Relaxed point defects in AlGeTe (P63mc)

Each is one defect in a periodic cell, named by the atoms that it adds and removes. Nearby atoms may have rearranged, and its site needn't be the most stable one. Unless it was free, the lattice is the bulk crystal's, which may come from another functional.

One interstitial Te atom (Al28Ge28Te29, charge -2), loosely relaxed in r2SCAN+rVV10:
85
Lattice="-8.1159 -7.0285 0 2.029 -10.5428 0 -2.029 -3.5143 23.6523" pbc="T T T"
Te -3.796 -4.825 1.121
Te -6.359 -15.241 1.496
Te -4.165 -11.547 1.533
Te -6.219 -8.077 1.842
Te -0.13 -4.547 1.806
Te -0.135 -11.665 1.89
Te -2.21 -8.145 1.975
Al -6.206 -17.39 3.023
Al -6.139 -10.526 2.984
Al -0.047 -6.941 2.981
Al -4.263 -6.691 2.979
Al -2.397 -3.531 2.976
Al -2.24 -10.558 3.057
Al -5.445 -13.299 3.31
Te -3.203 -14.534 3.805
Ge -6.15 -17.479 5.511
Ge -2.13 -10.563 5.544
Ge -6.11 -10.476 5.469
Ge -4.141 -6.986 5.475
Ge -0.088 -7.018 5.475
Ge -2.069 -3.493 5.475
Ge -4.024 -14.063 6.247
Ge -6.202 -12.818 6.283
Ge -8.168 -9.307 6.299
Ge -0.111 -9.348 6.344
Ge -2.13 -5.818 6.34
Ge -4.134 -9.307 6.363
Ge -1.924 -12.791 6.59
Ge -6.156 -5.973 6.573
Al -6.142 -12.855 8.754
Al -8.153 -9.354 8.78
Al -4.107 -9.362 8.812
Al -0.048 -9.383 8.804
Al -2.089 -5.845 8.784
Al -4.11 -16.484 8.987
Al -1.967 -12.835 9.002
Te -6.163 -15.189 10.079
Te -8.195 -11.701 10.07
Te -4.112 -11.703 10.091
Te -2.078 -8.191 10.071
Te 0.064 -11.657 10.222
Te -6.132 -8.298 10.2
Te -4.087 -4.702 10.154
Te -3.958 -16.468 13.596
Te -5.977 -12.938 13.585
Te -1.918 -12.945 13.597
Te -8.008 -9.437 13.615
Te -3.942 -9.435 13.598
Te 0.116 -9.425 13.605
Te -1.923 -5.921 13.601
Al -3.945 -14.122 14.843
Al -5.971 -17.638 14.873
Al -7.992 -14.112 14.853
Al -5.964 -10.606 14.861
Al -1.904 -10.605 14.858
Al -3.944 -7.095 14.856
Al -1.915 -3.58 14.861
Ge -5.965 -17.636 17.324
Ge -7.988 -14.115 17.296
Ge -3.936 -14.124 17.288
Ge -5.968 -10.601 17.308
Ge -1.907 -10.603 17.302
Ge -3.938 -7.092 17.304
Ge -1.909 -3.575 17.307
Ge -5.944 -15.295 18.134
Ge -7.976 -11.788 18.134
Ge -3.918 -11.793 18.112
Ge 0.133 -11.788 18.141
Ge -1.881 -8.266 18.12
Ge -3.917 -4.759 18.125
Ge -5.94 -8.274 18.154
Al -7.995 -18.81 20.596
Al -5.949 -15.272 20.588
Al -1.892 -15.293 20.574
Al -7.984 -11.784 20.586
Al -3.913 -11.789 20.557
Al -5.93 -8.276 20.614
Al -1.876 -8.269 20.569
Te -7.964 -16.461 21.839
Te -3.914 -16.45 21.828
Te -1.903 -12.967 21.841
Te -5.938 -12.933 21.844
Te -3.867 -9.465 21.822
Te -7.985 -9.445 21.834
Te -1.89 -5.928 21.841

One interstitial Te atom (Al28Ge28Te29, charge +1, atomic moments summing to 0.5 μB), loosely relaxed in r2SCAN+rVV10:
85
Lattice="-8.1159 -7.0285 0 2.029 -10.5428 0 -2.029 -3.5143 23.6523" pbc="T T T"
Te -6.266 -8.248 1.341
Te -4.056 -4.409 1.503
Te -4.098 -11.629 1.716
Te -1.95 -8.184 1.67
Te -6.096 -15.198 1.79
Te -0.043 -11.653 1.845
Te 0.003 -4.636 1.827
Al -4.148 -6.886 2.213
Al -6.024 -17.563 3.013
Al -4.072 -13.983 2.96
Al -2.124 -10.481 3.039
Al -6.071 -10.373 2.999
Al -2.062 -3.489 3.039
Al -0.012 -6.977 3.061
Te -5.175 -7.207 4.526
Ge -4.119 -13.885 5.426
Ge -6.385 -17.592 5.483
Ge -2.158 -10.549 5.502
Ge -6.142 -10.449 5.495
Ge -0.001 -7.05 5.518
Ge -2.104 -3.524 5.514
Ge -4.512 -16.147 6.283
Ge -6.16 -12.78 6.331
Ge -2.092 -12.878 6.377
Ge -8.215 -9.361 6.368
Ge -0.219 -9.361 6.376
Ge -1.859 -5.767 6.516
Ge -4.114 -9.66 6.682
Ge -3.873 -7.15 6.818
Al -5.659 -6.125 8.553
Al -6.02 -12.925 8.802
Al -2.036 -12.93 8.847
Al -8.1 -9.438 8.837
Al -0.007 -9.428 8.812
Al -1.842 -5.823 8.968
Al -4.035 -9.604 9.113
Te -5.917 -15.384 9.761
Te 0.001 -11.765 10.071
Te -6.084 -8.234 10.092
Te -1.979 -8.234 10.139
Te -3.992 -4.74 10.072
Te -7.948 -11.725 10.214
Te -4.035 -11.941 10.291
Te -4.081 -16.367 13.572
Te -6.108 -12.874 13.606
Te -2.035 -12.868 13.606
Te -8.127 -9.337 13.591
Te -4.076 -9.346 13.593
Te -0.004 -9.338 13.572
Te -2.047 -5.826 13.591
Al -6.094 -17.537 14.844
Al -8.137 -14.037 14.848
Al -4.067 -14.038 14.849
Al -6.1 -10.522 14.844
Al -2.026 -10.513 14.833
Al -4.079 -6.994 14.835
Al -2.025 -3.487 14.851
Ge -6.107 -17.528 17.296
Ge -8.144 -14.02 17.298
Ge -4.081 -14.016 17.297
Ge -6.107 -10.507 17.297
Ge -2.046 -10.506 17.286
Ge -4.08 -6.989 17.287
Ge -2.043 -3.472 17.298
Ge -6.094 -15.195 18.108
Ge -2.029 -15.197 18.094
Ge -8.117 -11.688 18.111
Ge -4.057 -11.683 18.109
Ge 0 -11.682 18.108
Ge -6.088 -8.171 18.105
Ge -2.037 -8.176 18.105
Al -2.045 -15.18 20.538
Al -8.133 -18.692 20.559
Al -6.109 -15.192 20.558
Al -8.132 -11.678 20.562
Al -4.057 -11.671 20.563
Al -6.089 -8.151 20.555
Al -2.039 -8.176 20.555
Te -8.123 -16.362 21.836
Te -4.062 -16.344 21.798
Te -2.025 -12.853 21.82
Te -6.086 -12.848 21.813
Te -8.119 -9.322 21.802
Te -4.063 -9.331 21.828
Te -2.056 -5.832 21.788

One interstitial Te atom (Al28Ge28Te29, charge -1, atomic moments summing to 0.4 μB), loosely relaxed in r2SCAN+rVV10:
85
Lattice="-8.1159 -7.0285 0 2.029 -10.5428 0 -2.029 -3.5143 23.6523" pbc="T T T"
Te -3.712 -4.845 1.135
Te -6.394 -15.213 1.591
Te -4.19 -11.532 1.579
Te -6.227 -8.024 1.807
Te -0.107 -11.675 1.883
Te -2.242 -8.212 1.933
Te -0.054 -4.584 1.87
Al -6.123 -10.404 3
Al -0.175 -6.993 3.005
Al -4.239 -6.705 2.975
Al -2.325 -3.54 2.98
Al -6.208 -17.411 3.069
Al -2.202 -10.598 3.086
Al -5.339 -13.342 3.211
Te -3.164 -14.555 3.781
Ge -6.136 -17.506 5.542
Ge -6.095 -10.474 5.477
Ge -4.122 -6.99 5.47
Ge -0.084 -7.03 5.487
Ge -2.072 -3.503 5.481
Ge -2.115 -10.575 5.561
Ge -4.045 -14.07 6.205
Ge -6.211 -12.811 6.309
Ge -8.173 -9.331 6.313
Ge -2.119 -5.823 6.348
Ge -0.098 -9.357 6.357
Ge -4.116 -9.307 6.37
Ge -1.941 -12.812 6.59
Ge -6.141 -5.975 6.575
Al -6.153 -12.844 8.775
Al -8.15 -9.359 8.793
Al -4.107 -9.354 8.822
Al -0.049 -9.375 8.816
Al -2.085 -5.855 8.8
Al -4.101 -16.48 8.991
Al -1.971 -12.847 9.005
Te -6.156 -15.179 10.066
Te -8.194 -11.701 10.079
Te -4.116 -11.704 10.079
Te -2.077 -8.196 10.083
Te 0.062 -11.657 10.204
Te -6.135 -8.293 10.198
Te -4.081 -4.703 10.156
Te -3.965 -16.463 13.586
Te -5.981 -12.934 13.578
Te -1.926 -12.941 13.588
Te -8.018 -9.434 13.608
Te -3.95 -9.433 13.596
Te 0.109 -9.419 13.595
Te -1.929 -5.915 13.595
Al -7.996 -14.106 14.846
Al -3.95 -14.12 14.837
Al -3.951 -7.089 14.849
Al -5.979 -17.633 14.863
Al -5.974 -10.603 14.858
Al -1.909 -10.601 14.851
Al -1.924 -3.576 14.858
Ge -5.972 -17.628 17.314
Ge -7.996 -14.106 17.291
Ge -3.942 -14.121 17.285
Ge -5.977 -10.596 17.306
Ge -1.914 -10.599 17.296
Ge -3.946 -7.085 17.298
Ge -1.919 -3.571 17.305
Ge -5.952 -15.29 18.126
Ge -7.985 -11.781 18.132
Ge -3.925 -11.79 18.104
Ge 0.129 -11.781 18.131
Ge -5.949 -8.266 18.143
Ge -1.888 -8.26 18.108
Ge -3.926 -4.756 18.125
Al -3.922 -11.789 20.547
Al -7.996 -18.801 20.583
Al -5.957 -15.273 20.579
Al -1.9 -15.293 20.576
Al -7.998 -11.775 20.584
Al -5.942 -8.265 20.6
Al -1.881 -8.253 20.554
Te -7.977 -16.454 21.834
Te -3.925 -16.447 21.835
Te -1.904 -12.958 21.833
Te -5.949 -12.929 21.833
Te -3.873 -9.46 21.794
Te -7.99 -9.434 21.834
Te -1.9 -5.924 21.848

Al in place of one Te atom (Al29Ge28Te27, charge +1), loosely relaxed in r2SCAN+rVV10:
84
Lattice="-8.1159 -7.0285 0 2.029 -10.5428 0 -2.029 -3.5143 23.6523" pbc="T T T"
Al -6.32 -15.033 1.126
Te -2.151 -8.287 1.657
Te -6.041 -8.189 1.693
Te -3.967 -4.629 1.701
Te -0.054 -4.622 1.676
Te -4.143 -11.985 1.776
Te 0.188 -11.44 1.793
Al -0.023 -7.095 2.753
Al -4.2 -14.536 2.919
Al -6.095 -10.587 2.923
Al -2.063 -10.609 2.936
Al -4.036 -7 2.932
Al -5.745 -17.152 2.961
Al -1.97 -3.347 2.951
Ge 0.023 -7.046 5.278
Ge -6.029 -17.5 5.428
Ge -4.076 -14.121 5.391
Ge -6.073 -10.541 5.371
Ge -2.04 -10.547 5.388
Ge -4.06 -7.013 5.387
Ge -2.005 -3.474 5.392
Ge -2.02 -5.839 6.135
Ge -6.112 -12.894 6.155
Ge -2.064 -12.886 6.167
Ge -4.077 -9.35 6.21
Ge -8.097 -9.325 6.175
Ge -0.012 -9.345 6.166
Ge -6.061 -5.846 6.333
Al -6.103 -12.89 8.624
Al -2.07 -12.898 8.633
Al -8.106 -9.315 8.643
Al -0.012 -9.337 8.634
Al -2.021 -5.84 8.608
Al -4.077 -9.349 8.668
Al -4.043 -16.391 8.778
Te -6.123 -15.203 9.94
Te -8.125 -11.684 9.869
Te -4.089 -11.71 9.898
Te -0.037 -11.691 9.861
Te -2.042 -8.167 9.903
Te -6.098 -8.206 9.992
Te -4.02 -4.662 9.951
Te -4.063 -16.397 13.726
Te -6.111 -12.885 13.728
Te -2.063 -12.887 13.737
Te -8.136 -9.378 13.716
Te -4.084 -9.36 13.731
Te -0.019 -9.365 13.724
Te -2.049 -5.871 13.731
Al -6.093 -17.573 14.97
Al -8.128 -14.057 15.004
Al -4.085 -14.064 15.005
Al -6.1 -10.545 14.995
Al -2.046 -10.538 14.983
Al -4.07 -7.027 15.022
Al -2.044 -3.523 14.976
Ge -6.093 -17.564 17.429
Ge -2.047 -10.535 17.441
Ge -2.04 -3.513 17.434
Ge -4.084 -14.06 17.471
Ge -8.131 -14.046 17.468
Ge -6.098 -10.539 17.458
Ge -4.075 -7.018 17.496
Ge 0.01 -11.718 18.224
Ge -6.099 -15.249 18.291
Ge -2.021 -15.211 18.289
Ge -8.112 -11.706 18.284
Ge -4.043 -11.726 18.282
Ge -6.096 -8.21 18.288
Ge -2.012 -8.214 18.291
Al -8.09 -18.745 20.67
Al -8.111 -11.711 20.741
Al -4.061 -11.705 20.744
Al -6.093 -8.181 20.746
Al -6.072 -15.242 20.755
Al -2.001 -15.225 20.752
Al -2.039 -8.215 20.753
Te -8.107 -16.462 22.032
Te -4.025 -16.385 22.012
Te -6.08 -12.9 21.993
Te -1.964 -12.845 22.013
Te -8.131 -9.352 22.018
Te -4.068 -9.374 22.001
Te -2.007 -5.87 21.997

Al in place of one Te atom (Al29Ge28Te27, charge -3), loosely relaxed in r2SCAN+rVV10:
84
Lattice="-8.1159 -7.0285 0 2.029 -10.5428 0 -2.029 -3.5143 23.6523" pbc="T T T"
Te -6.075 -15.248 1.832
Te -4.054 -4.711 1.843
Te -4.03 -11.72 1.906
Te 0.011 -11.729 1.859
Te -6.079 -8.236 1.888
Te -2.018 -8.218 1.896
Te 0.02 -4.714 1.862
Al -2.028 -3.538 3.136
Al -6.085 -17.575 3.158
Al -4.061 -14.085 3.154
Al -6.087 -10.582 3.197
Al -1.997 -10.553 3.206
Al 0.023 -7.054 3.172
Al -4.07 -7.036 3.176
Ge -6.081 -17.57 5.603
Ge -4.073 -14.106 5.598
Ge -6.085 -10.615 5.647
Ge 0.045 -7.08 5.619
Ge -4.074 -7.036 5.625
Ge -2.016 -3.548 5.585
Ge -1.98 -10.558 5.661
Ge -2.052 -12.924 6.409
Ge -8.129 -9.371 6.407
Ge -4.07 -9.389 6.409
Ge -2.021 -5.888 6.408
Ge -6.089 -12.944 6.547
Ge -6.12 -5.866 6.523
Ge 0.024 -9.375 6.562
Al -2.046 -12.95 8.873
Al -8.144 -9.391 8.867
Al -4.064 -9.397 8.86
Al -2.027 -5.879 8.871
Al -4.449 -16.224 9.013
Al -6.07 -13.352 9.05
Al 0.373 -9.194 9.064
Te -8.1 -11.735 10.025
Te -4.079 -11.744 10.038
Te -0.043 -11.729 10.041
Te -6.105 -8.22 10.033
Te -2.033 -8.229 10.04
Te -4.102 -4.763 10.039
Al -6.078 -15.27 10.706
Te -4.113 -16.365 13.359
Te -6.129 -12.856 13.421
Te -0.033 -9.346 13.424
Te -2.049 -12.846 13.527
Te -8.149 -9.359 13.514
Te -4.109 -9.348 13.537
Te -2.069 -5.841 13.511
Al -6.098 -17.525 14.694
Al -4.099 -14.056 14.685
Al -8.127 -14.046 14.706
Al -6.119 -10.56 14.769
Al -2.041 -10.477 14.768
Al -4.135 -6.977 14.762
Al -2.053 -3.504 14.76
Ge -6.086 -17.539 17.172
Ge -4.078 -14.052 17.162
Ge -8.114 -14.048 17.181
Ge -6.1 -10.52 17.229
Ge -2.043 -10.529 17.227
Ge -4.051 -7.02 17.222
Ge -2.039 -3.5 17.22
Ge -6.073 -15.221 18.042
Ge -2.031 -15.222 18.04
Ge -4.057 -11.729 18.044
Ge 0.025 -11.7 18.033
Ge -8.106 -11.721 18.051
Ge -6.079 -8.179 18.053
Ge -1.999 -8.195 18.064
Al -8.087 -18.725 20.491
Al -6.071 -15.222 20.506
Al -2.026 -15.223 20.496
Al -8.108 -11.72 20.507
Al -4.059 -11.731 20.498
Al -6.083 -8.175 20.505
Al -1.992 -8.2 20.513
Te -8.073 -16.406 21.805
Te -4.037 -16.382 21.802
Te -6.08 -12.891 21.802
Te -1.997 -12.876 21.765
Te -8.095 -9.374 21.78
Te -4.038 -9.373 21.751
Te -2.02 -5.855 21.785

Al in place of one Te atom (Al29Ge28Te27, charge -2, atomic moments summing to 0.3 μB), relaxed in r2SCAN+rVV10:
84
Lattice="-8.1159 -7.0285 0 2.029 -10.5428 0 -2.029 -3.5143 23.6523" pbc="T T T"
Te -6.072 -15.248 1.865
Te -4.03 -11.734 1.919
Te 0.029 -11.733 1.895
Te -6.072 -8.23 1.906
Te -2.006 -8.217 1.911
Te -4.045 -4.707 1.882
Te 0.02 -4.718 1.884
Al -6.071 -17.572 3.188
Al -4.06 -14.09 3.184
Al -6.083 -10.577 3.195
Al -1.998 -10.559 3.202
Al 0.028 -7.054 3.197
Al -4.053 -7.041 3.186
Al -2.016 -3.54 3.164
Ge -6.073 -17.571 5.638
Ge -4.073 -14.111 5.632
Ge -6.082 -10.6 5.644
Ge 0.045 -7.079 5.649
Ge -4.056 -7.045 5.634
Ge -2.013 -3.547 5.613
Ge -1.99 -10.573 5.655
Ge -2.053 -12.927 6.429
Ge -8.124 -9.373 6.429
Ge -4.065 -9.394 6.42
Ge -2.016 -5.887 6.43
Ge -6.086 -12.92 6.541
Ge -6.097 -5.879 6.531
Ge 0.007 -9.389 6.551
Al -2.054 -12.97 8.887
Al -8.149 -9.376 8.884
Al -4.07 -9.405 8.867
Al -2.001 -5.885 8.887
Al -4.246 -16.343 9.028
Al -6.067 -13.132 9.043
Al 0.159 -9.309 9.054
Te -0.063 -11.773 10.095
Te -8.119 -11.701 10.08
Te -4.036 -11.718 10.097
Te -6.098 -8.275 10.097
Te -2.082 -8.22 10.092
Te -4.045 -4.762 10.099
Al -6.096 -15.274 10.328
Te -4.083 -16.38 13.427
Te -6.114 -12.862 13.445
Te -0.021 -9.352 13.429
Te -2.05 -12.866 13.51
Te -8.143 -9.362 13.503
Te -4.081 -9.353 13.506
Te -2.051 -5.84 13.499
Al -6.101 -17.541 14.707
Al -8.12 -14.053 14.712
Al -4.088 -14.05 14.711
Al -6.102 -10.541 14.745
Al -2.031 -10.507 14.741
Al -4.088 -7.003 14.741
Al -2.047 -3.503 14.754
Ge -6.101 -17.54 17.174
Ge -8.123 -14.043 17.178
Ge -4.083 -14.044 17.176
Ge -6.106 -10.526 17.202
Ge -2.04 -10.521 17.199
Ge -4.073 -7.007 17.199
Ge -2.046 -3.495 17.208
Ge -6.084 -15.22 18.036
Ge -2.034 -15.218 18.03
Ge -8.114 -11.715 18.033
Ge -4.055 -11.712 18.019
Ge 0.012 -11.699 18.027
Ge -6.089 -8.186 18.022
Ge -2.018 -8.187 18.028
Al -8.116 -18.719 20.483
Al -6.09 -15.216 20.495
Al -2.035 -15.214 20.486
Al -8.114 -11.706 20.488
Al -4.063 -11.703 20.475
Al -6.091 -8.179 20.478
Al -2.025 -8.183 20.482
Te -4.052 -9.359 21.746
Te -8.112 -16.387 21.773
Te -4.052 -16.388 21.771
Te -6.078 -12.876 21.77
Te -2.026 -12.868 21.756
Te -8.11 -9.357 21.754
Te -2.025 -5.846 21.763

Ge in place of one Al atom (Al27Ge29Te28, charge -1), loosely relaxed in r2SCAN+rVV10:
84
Lattice="-8.1159 -7.0285 0 2.029 -10.5428 0 -2.029 -3.5143 23.6523" pbc="T T T"
Te -6.02 -15.272 1.729
Te 0.026 -11.763 1.698
Te -2.056 -8.189 1.719
Te -4.065 -11.687 1.824
Te -4.04 -4.677 1.789
Te 0.029 -4.715 1.827
Te -6.179 -8.134 1.871
Al -4.069 -14.056 3.015
Al -1.949 -10.517 2.991
Al -6.09 -10.442 3.003
Al -4.125 -7.073 2.973
Al 0.018 -7.131 2.996
Al -2.008 -3.499 3.01
Ge 0.792 -9.854 3.548
Ge -4.025 -7.043 5.439
Ge -4.053 -14.055 5.478
Ge -6.076 -10.558 5.466
Ge -2.003 -10.547 5.483
Ge 0.018 -7.056 5.483
Ge -2.03 -3.52 5.474
Ge -6.083 -17.583 5.575
Ge -6.103 -12.883 6.314
Ge -2.04 -12.882 6.313
Ge -8.13 -9.395 6.312
Ge -4.069 -9.367 6.303
Ge -2.029 -5.859 6.299
Ge -6.067 -5.848 6.282
Ge -0.04 -9.351 6.451
Al -4.076 -16.41 8.738
Al -6.092 -12.897 8.764
Al -2.039 -12.894 8.765
Al -8.136 -9.372 8.762
Al -4.053 -9.371 8.757
Al -2.036 -5.87 8.756
Al -0.04 -9.363 8.886
Te -8.132 -11.72 10.032
Te -4.07 -11.712 10.035
Te -6.107 -8.204 10.02
Te -4.082 -4.699 10.025
Te -6.079 -15.226 10.065
Te -0.023 -11.742 10.077
Te -2.085 -8.177 10.107
Te -4.07 -16.4 13.613
Te -6.097 -12.884 13.616
Te -2.04 -12.887 13.618
Te -8.124 -9.37 13.613
Te -4.076 -9.372 13.621
Te -0.009 -9.369 13.619
Te -2.039 -5.853 13.616
Al -6.089 -17.573 14.88
Al -8.119 -14.054 14.882
Al -4.063 -14.061 14.882
Al -6.096 -10.545 14.885
Al -2.034 -10.545 14.88
Al -4.063 -7.028 14.879
Al -2.03 -3.514 14.883
Ge -6.097 -17.563 17.333
Ge -8.124 -14.051 17.335
Ge -4.068 -14.05 17.336
Ge -6.1 -10.535 17.338
Ge -2.037 -10.538 17.333
Ge -4.068 -7.022 17.332
Ge -2.035 -3.509 17.337
Ge -6.078 -15.232 18.167
Ge -2.018 -15.233 18.166
Ge -8.105 -11.721 18.173
Ge -4.05 -11.716 18.166
Ge 0.012 -11.719 18.165
Ge -6.079 -8.201 18.164
Ge -2.019 -8.204 18.164
Al -8.102 -18.734 20.622
Al -6.085 -15.218 20.624
Al -2.018 -15.23 20.623
Al -8.109 -11.713 20.632
Al -4.064 -11.713 20.622
Al -6.087 -8.196 20.619
Al -2.021 -8.194 20.621
Te -8.102 -16.397 21.89
Te -4.049 -16.397 21.879
Te -6.079 -12.886 21.897
Te -2.016 -12.88 21.869
Te -8.102 -9.37 21.888
Te -4.047 -9.366 21.875
Te -2.014 -5.859 21.892

Ge in place of one Te atom (Al28Ge29Te27, charge -2), relaxed in r2SCAN+rVV10:
84
Lattice="-8.1159 -7.0285 0 2.029 -10.5428 0 -2.029 -3.5143 23.6523" pbc="T T T"
Te -6.077 -15.233 1.794
Te -4.035 -11.708 1.834
Te 0.013 -11.707 1.806
Te -6.081 -8.211 1.831
Te -2.023 -8.196 1.83
Te -4.055 -4.692 1.802
Te 0.02 -4.695 1.807
Al -6.084 -17.563 3.106
Al -4.061 -14.061 3.1
Al -6.083 -10.559 3.12
Al -2.008 -10.534 3.122
Al -4.068 -7.021 3.115
Al 0.013 -7.034 3.107
Al -2.024 -3.515 3.075
Ge -4.067 -14.077 5.547
Ge -2.016 -3.526 5.525
Ge -6.081 -17.557 5.554
Ge -6.082 -10.582 5.568
Ge -1.993 -10.547 5.572
Ge 0.036 -7.055 5.554
Ge -4.07 -7.02 5.563
Ge -4.067 -9.372 6.346
Ge -2.045 -12.897 6.358
Ge -8.125 -9.361 6.355
Ge -2.025 -5.863 6.353
Ge -6.111 -5.848 6.446
Ge -6.096 -12.899 6.454
Ge 0 -9.366 6.46
Al -2.032 -12.904 8.821
Al -8.123 -9.389 8.818
Al -4.062 -9.382 8.8
Al -2.044 -5.865 8.816
Al -4.353 -16.252 8.931
Al -6.084 -13.228 8.936
Al 0.274 -9.22 8.943
Te -8.115 -11.735 10.011
Te -4.083 -11.727 10.009
Te -0.015 -11.709 10.018
Te -6.095 -8.198 10.012
Te -2.033 -8.218 10.013
Te -4.099 -4.715 10.02
Ge -6.097 -15.242 10.326
Te -4.068 -16.4 13.522
Te -6.099 -12.871 13.523
Te -0.02 -9.365 13.524
Te -2.042 -12.875 13.556
Te -8.129 -9.372 13.552
Te -4.075 -9.369 13.566
Te -2.047 -5.851 13.557
Al -6.095 -17.561 14.786
Al -8.114 -14.055 14.788
Al -4.072 -14.06 14.785
Al -6.097 -10.553 14.816
Al -2.025 -10.53 14.815
Al -4.077 -7.02 14.815
Al -2.037 -3.51 14.81
Ge -6.095 -17.556 17.252
Ge -8.125 -14.05 17.255
Ge -4.07 -14.051 17.251
Ge -6.099 -10.533 17.274
Ge -2.039 -10.535 17.274
Ge -4.069 -7.018 17.275
Ge -2.037 -3.505 17.27
Ge -6.077 -15.227 18.101
Ge -2.021 -15.226 18.108
Ge -8.106 -11.721 18.108
Ge -4.051 -11.721 18.105
Ge 0.016 -11.713 18.104
Ge -6.083 -8.198 18.107
Ge -2.018 -8.2 18.107
Al -8.104 -18.731 20.561
Al -6.081 -15.219 20.56
Al -2.028 -15.22 20.564
Al -8.111 -11.71 20.564
Al -4.058 -11.714 20.559
Al -6.089 -8.189 20.562
Al -2.017 -8.188 20.561
Te -8.099 -16.392 21.839
Te -4.049 -16.393 21.84
Te -6.078 -12.884 21.843
Te -2.014 -12.876 21.831
Te -8.105 -9.369 21.838
Te -4.045 -9.366 21.82
Te -2.019 -5.849 21.839

Ge in place of one Te atom (Al28Ge29Te27, charge -1, atomic moments summing to 0.5 μB), relaxed in r2SCAN+rVV10:
84
Lattice="-8.1159 -7.0285 0 2.029 -10.5428 0 -2.029 -3.5143 23.6523" pbc="T T T"
Te -6.074 -15.232 1.821
Te -4.038 -11.722 1.849
Te 0.021 -11.719 1.836
Te -6.076 -8.211 1.839
Te -2.012 -8.202 1.838
Te -4.047 -4.689 1.826
Te 0.016 -4.695 1.83
Al -6.077 -17.564 3.116
Al -4.057 -14.07 3.116
Al -6.082 -10.554 3.117
Al -2.011 -10.543 3.119
Al -4.054 -7.028 3.109
Al 0.015 -7.035 3.121
Al -2.021 -3.521 3.104
Ge -6.077 -17.568 5.568
Ge -4.064 -14.08 5.568
Ge -6.084 -10.563 5.569
Ge -2.013 -10.553 5.573
Ge -4.051 -7.032 5.561
Ge 0.023 -7.05 5.574
Ge -2.018 -3.526 5.555
Ge -6.095 -12.89 6.425
Ge -2.048 -12.895 6.374
Ge -8.128 -9.362 6.379
Ge -4.071 -9.37 6.372
Ge -0.006 -9.373 6.429
Ge -6.097 -5.86 6.423
Ge -2.03 -5.863 6.379
Al -2.043 -12.919 8.833
Al -8.131 -9.375 8.836
Al -4.065 -9.383 8.824
Al -2.027 -5.868 8.836
Al -4.166 -16.36 8.912
Al -6.081 -13.016 8.915
Al 0.087 -9.334 8.921
Ge -6.1 -15.245 9.873
Te -8.13 -11.708 10.063
Te -4.051 -11.71 10.069
Te -0.035 -11.743 10.071
Te -6.096 -8.231 10.07
Te -2.062 -8.206 10.07
Te -4.057 -4.711 10.077
Te -4.079 -16.39 13.529
Te -6.099 -12.883 13.531
Te -0.008 -9.357 13.526
Te -2.046 -12.878 13.558
Te -8.131 -9.366 13.555
Te -4.071 -9.365 13.558
Te -2.043 -5.849 13.559
Al -6.095 -17.561 14.801
Al -8.117 -14.053 14.802
Al -4.071 -14.057 14.803
Al -6.095 -10.547 14.806
Al -2.024 -10.531 14.805
Al -4.075 -7.018 14.806
Al -2.038 -3.507 14.813
Ge -6.098 -17.557 17.26
Ge -8.126 -14.048 17.262
Ge -4.07 -14.047 17.262
Ge -6.099 -10.534 17.264
Ge -2.035 -10.528 17.263
Ge -4.074 -7.012 17.264
Ge -2.04 -3.503 17.268
Ge -6.078 -15.227 18.099
Ge -2.021 -15.225 18.102
Ge -8.108 -11.716 18.097
Ge -4.048 -11.712 18.092
Ge 0.011 -11.712 18.098
Ge -6.082 -8.2 18.094
Ge -2.023 -8.195 18.095
Al -4.056 -11.703 20.548
Al -6.086 -8.191 20.55
Al -8.11 -18.73 20.554
Al -6.086 -15.219 20.555
Al -2.027 -15.219 20.557
Al -8.112 -11.706 20.553
Al -2.024 -8.189 20.551
Te -8.106 -16.39 21.83
Te -4.052 -16.394 21.825
Te -6.076 -12.878 21.826
Te -2.02 -12.874 21.821
Te -8.106 -9.365 21.824
Te -4.047 -9.362 21.819
Te -2.018 -5.85 21.826
